Relaxed structures from a DFT study of interstitial H next to interstitial O in Al2O3 (R-3c)

They can include metastable forms, forms that only their symmetry keeps from distorting, and reference structures, such as a clean host or a free molecule. Many lattices were held, and may come from another functional. Learned potentials proposed many of the starting structures, and made any amorphous part.

A supercell with the defect (32 Al, 1 H and 49 O atoms, charge +1), relaxed in r2SCAN:
82
Lattice="4.7596 8.2438 0 9.5191 0 0 4.7596 -2.7479 -8.6642" pbc="T T T"
Al 14.212 0.147 -8.498
Al 9.5 -0.016 -8.414
Al 11.917 4.093 -8.444
Al 16.654 4.116 -8.422
O 5.547 -1.94 -8
O 10.424 -1.385 -7.586
O 7.831 -0.134 -7.567
O 12.598 -0.103 -7.604
O 10.236 1.431 -7.567
O 15.005 1.576 -7.602
O 8.064 2.739 -7.575
O 12.821 2.745 -7.582
O 10.282 3.859 -7.595
O 15 4.039 -7.588
O 12.61 5.614 -7.578
O 17.367 5.592 -7.541
O 5.52 -0.791 -7.113
Al 9.478 5.206 -6.789
Al 7.12 1.394 -6.733
Al 11.9 1.375 -6.738
Al 14.257 5.489 -6.743
Al 11.812 -1.37 -6.289
Al 9.529 2.645 -6.254
Al 14.278 2.766 -6.262
Al 7.186 -1.324 -6.177
H 4.584 -1.034 -6.187
O 10.926 5.516 -5.459
O 8.805 -1.485 -5.4
O 3.982 -1.395 -5.401
O 11.17 0.115 -5.411
O 8.596 1.353 -5.397
O 13.374 1.379 -5.409
O 11.176 2.626 -5.41
O 6.411 2.65 -5.416
O 8.8 4.202 -5.418
O 13.539 4.243 -5.419
O 15.729 5.498 -5.415
O 6.435 0.159 -5.305
Al 7.13 4.127 -4.58
Al 11.9 4.122 -4.577
Al 9.532 -0.005 -4.548
Al 4.783 0.11 -4.44
Al 7.164 1.393 -4.064
Al 11.899 1.382 -4.091
Al 9.549 5.493 -4.066
Al 14.279 5.496 -4.088
O 7.872 2.89 -3.26
O 5.683 4.131 -3.252
O 10.451 4.119 -3.254
O 7.883 5.408 -3.294
O 12.618 5.39 -3.261
O 15.008 6.98 -3.26
O 3.318 0.024 -3.236
O 8.076 0.005 -3.227
O 5.51 1.292 -3.199
O 10.255 1.266 -3.248
O 12.626 2.865 -3.239
O 10.25 6.994 -3.242
Al 9.515 2.743 -2.432
Al 4.761 2.771 -2.394
Al 7.142 6.867 -2.433
Al 11.913 6.874 -2.397
Al 4.774 0.001 -1.882
Al 9.519 0.007 -1.923
Al 7.133 4.124 -1.939
Al 11.893 4.119 -1.921
O 1.69 -0.16 -1.156
O 6.423 -0.114 -1.072
O 4.042 1.487 -1.076
O 8.752 1.534 -1.129
O 10.961 2.737 -1.051
O 6.209 2.76 -1.084
O 4.018 3.999 -1.079
O 8.796 4.062 -1.114
O 6.421 5.589 -1.102
O 11.181 5.618 -1.091
O 8.606 6.875 -1.084
O 13.373 6.875 -1.061
Al 2.411 1.323 -0.304
Al 7.134 1.387 -0.263
Al 4.769 5.463 -0.256
Al 9.536 5.545 -0.241

A supercell with the defect (32 Al, 1 H and 49 O atoms, charge +1), relaxed in HSE06:
82
Lattice="4.7596 8.2438 0 9.5191 0 0 4.7596 -2.7479 -8.6642" pbc="T T T"
Al 14.208 0.156 -8.499
Al 9.499 -0.016 -8.412
Al 11.917 4.094 -8.444
Al 16.654 4.115 -8.421
O 5.551 -1.939 -7.981
O 10.424 -1.385 -7.586
O 7.831 -0.135 -7.567
O 12.595 -0.101 -7.606
O 10.235 1.43 -7.567
O 15.004 1.578 -7.601
O 8.064 2.739 -7.574
O 12.821 2.746 -7.582
O 10.283 3.856 -7.595
O 15 4.04 -7.588
O 12.611 5.614 -7.579
O 17.366 5.592 -7.542
O 5.515 -0.799 -7.134
Al 9.473 5.199 -6.789
Al 7.118 1.393 -6.734
Al 11.9 1.376 -6.74
Al 14.256 5.489 -6.744
Al 11.81 -1.369 -6.289
Al 9.529 2.641 -6.252
Al 14.278 2.767 -6.261
Al 7.185 -1.323 -6.175
H 4.579 -1.034 -6.188
O 10.925 5.517 -5.457
O 8.804 -1.485 -5.4
O 3.985 -1.391 -5.409
O 11.17 0.116 -5.411
O 8.596 1.352 -5.397
O 13.374 1.381 -5.409
O 6.412 2.65 -5.415
O 11.176 2.626 -5.409
O 8.801 4.201 -5.416
O 13.539 4.244 -5.419
O 15.729 5.498 -5.415
O 6.435 0.159 -5.306
Al 7.13 4.128 -4.581
Al 11.901 4.122 -4.578
Al 9.533 -0.006 -4.547
Al 4.784 0.112 -4.44
Al 7.165 1.392 -4.064
Al 11.899 1.383 -4.09
Al 9.552 5.493 -4.063
Al 14.279 5.496 -4.087
O 7.872 2.889 -3.259
O 5.684 4.132 -3.252
O 10.452 4.119 -3.253
O 7.884 5.409 -3.296
O 12.618 5.39 -3.261
O 15.007 6.98 -3.26
O 3.32 0.025 -3.238
O 8.077 0.005 -3.225
O 5.51 1.292 -3.199
O 10.256 1.265 -3.247
O 12.626 2.865 -3.239
O 10.25 6.995 -3.242
Al 9.516 2.742 -2.433
Al 4.761 2.771 -2.395
Al 7.142 6.868 -2.434
Al 11.914 6.874 -2.398
Al 4.774 0.002 -1.88
Al 9.52 0.007 -1.919
Al 7.133 4.124 -1.938
Al 11.894 4.119 -1.919
O 1.691 -0.161 -1.157
O 6.424 -0.113 -1.072
O 4.041 1.487 -1.076
O 8.756 1.535 -1.124
O 10.96 2.737 -1.051
O 6.209 2.76 -1.084
O 4.018 3.999 -1.079
O 8.796 4.065 -1.115
O 6.421 5.589 -1.103
O 11.181 5.618 -1.091
O 8.607 6.876 -1.084
O 13.373 6.875 -1.061
Al 2.41 1.321 -0.306
Al 7.134 1.388 -0.264
Al 4.769 5.462 -0.257
Al 9.536 5.548 -0.241

A supercell with the defect (32 Al, 1 H and 49 O atoms, charge +1), relaxed in PBEsol:
82
Lattice="4.7596 8.2438 0 9.5191 0 0 4.7596 -2.7479 -8.6642" pbc="T T T"
Al 14.213 0.142 -8.504
Al 9.502 -0.015 -8.412
Al 11.914 4.098 -8.438
Al 16.654 4.113 -8.42
O 5.534 -1.922 -8.004
O 10.426 -1.384 -7.587
O 7.831 -0.136 -7.569
O 12.605 -0.108 -7.603
O 10.237 1.433 -7.568
O 15.005 1.574 -7.605
O 8.067 2.739 -7.574
O 12.822 2.744 -7.582
O 10.282 3.863 -7.59
O 14.998 4.037 -7.588
O 12.605 5.619 -7.573
O 17.361 5.592 -7.543
O 5.531 -0.783 -7.095
Al 9.47 5.212 -6.781
Al 7.12 1.391 -6.735
Al 11.902 1.373 -6.741
Al 14.26 5.49 -6.744
Al 11.82 -1.372 -6.284
Al 14.278 2.764 -6.26
Al 7.193 -1.331 -6.173
H 4.62 -1.022 -6.214
Al 9.529 2.646 -6.25
O 10.927 5.514 -5.459
O 8.812 -1.487 -5.399
O 3.989 -1.41 -5.406
O 11.173 0.116 -5.411
O 8.593 1.35 -5.398
O 13.374 1.376 -5.41
O 6.41 2.645 -5.415
O 11.178 2.625 -5.41
O 8.801 4.197 -5.41
O 13.54 4.244 -5.419
O 15.729 5.496 -5.414
O 6.437 0.154 -5.304
Al 7.128 4.125 -4.581
Al 11.899 4.122 -4.58
Al 9.534 -0.004 -4.549
Al 4.781 0.101 -4.444
Al 7.163 1.393 -4.061
Al 11.9 1.382 -4.089
Al 9.545 5.495 -4.067
Al 14.28 5.496 -4.084
O 7.869 2.892 -3.261
O 5.683 4.13 -3.251
O 10.452 4.12 -3.255
O 7.879 5.406 -3.292
O 12.617 5.389 -3.261
O 15.006 6.982 -3.256
O 3.317 0.023 -3.235
O 8.076 0.004 -3.228
O 5.509 1.289 -3.197
O 10.254 1.265 -3.248
O 12.625 2.866 -3.24
O 10.247 6.994 -3.24
Al 9.514 2.745 -2.439
Al 4.759 2.77 -2.396
Al 7.141 6.866 -2.432
Al 11.913 6.874 -2.399
Al 4.773 0.001 -1.881
Al 9.516 0.008 -1.919
Al 7.132 4.125 -1.936
Al 11.892 4.12 -1.92
O 1.685 -0.156 -1.148
O 6.423 -0.117 -1.073
O 4.043 1.489 -1.077
O 8.747 1.538 -1.137
O 10.959 2.738 -1.052
O 6.207 2.761 -1.082
O 4.017 3.998 -1.078
O 8.797 4.064 -1.119
O 6.42 5.594 -1.1
O 11.18 5.618 -1.092
O 8.601 6.878 -1.083
O 13.371 6.875 -1.06
Al 2.412 1.329 -0.304
Al 7.132 1.385 -0.263
Al 4.768 5.464 -0.256
Al 9.533 5.545 -0.244

A supercell with the defect (32 Al, 1 H and 49 O atoms, charge +1), relaxed in RPBE:
82
Lattice="4.7596 8.2438 0 9.5191 0 0 4.7596 -2.7479 -8.6642" pbc="T T T"
Al 14.213 0.141 -8.502
Al 9.5 -0.014 -8.412
Al 11.917 4.097 -8.441
Al 16.655 4.114 -8.419
O 5.532 -1.93 -8.015
O 10.42 -1.385 -7.588
O 7.832 -0.131 -7.57
O 12.601 -0.103 -7.606
O 10.238 1.429 -7.568
O 15.009 1.572 -7.606
O 8.063 2.74 -7.574
O 12.819 2.744 -7.583
O 10.287 3.862 -7.59
O 15.001 4.041 -7.588
O 12.606 5.615 -7.574
O 17.364 5.591 -7.541
O 5.522 -0.787 -7.094
Al 9.474 5.21 -6.784
Al 7.121 1.391 -6.734
Al 11.902 1.374 -6.742
Al 14.258 5.489 -6.745
Al 11.814 -1.372 -6.287
Al 9.529 2.646 -6.25
Al 14.278 2.765 -6.261
Al 7.189 -1.33 -6.174
H 4.593 -1.035 -6.191
O 10.929 5.513 -5.459
O 8.808 -1.484 -5.4
O 3.978 -1.404 -5.396
O 11.171 0.113 -5.411
O 8.598 1.35 -5.398
O 13.378 1.376 -5.411
O 6.409 2.649 -5.415
O 11.177 2.629 -5.409
O 8.8 4.195 -5.412
O 13.537 4.24 -5.42
O 15.732 5.496 -5.415
O 6.438 0.152 -5.301
Al 7.129 4.126 -4.582
Al 11.9 4.123 -4.58
Al 9.534 -0.005 -4.549
Al 4.783 0.106 -4.441
Al 7.165 1.394 -4.06
Al 11.9 1.382 -4.09
Al 9.547 5.493 -4.065
Al 14.279 5.495 -4.085
O 7.872 2.889 -3.262
O 5.679 4.13 -3.252
O 10.449 4.119 -3.255
O 7.882 5.409 -3.293
O 12.619 5.393 -3.262
O 15.009 6.978 -3.258
O 3.315 0.024 -3.235
O 8.073 0.004 -3.228
O 5.513 1.294 -3.196
O 10.257 1.268 -3.249
O 12.628 2.862 -3.24
O 10.25 6.99 -3.241
Al 9.515 2.745 -2.438
Al 4.76 2.772 -2.396
Al 7.142 6.865 -2.434
Al 11.914 6.874 -2.399
Al 4.774 0.001 -1.88
Al 9.518 0.008 -1.92
Al 7.133 4.124 -1.937
Al 11.893 4.119 -1.92
O 1.688 -0.154 -1.155
O 6.422 -0.113 -1.072
O 4.042 1.486 -1.076
O 8.744 1.535 -1.139
O 10.963 2.738 -1.053
O 6.211 2.762 -1.082
O 4.015 4.002 -1.078
O 8.796 4.067 -1.119
O 6.418 5.59 -1.101
O 11.18 5.615 -1.092
O 8.607 6.876 -1.084
O 13.377 6.877 -1.059
Al 2.412 1.329 -0.305
Al 7.132 1.386 -0.264
Al 4.769 5.463 -0.256
Al 9.535 5.544 -0.244
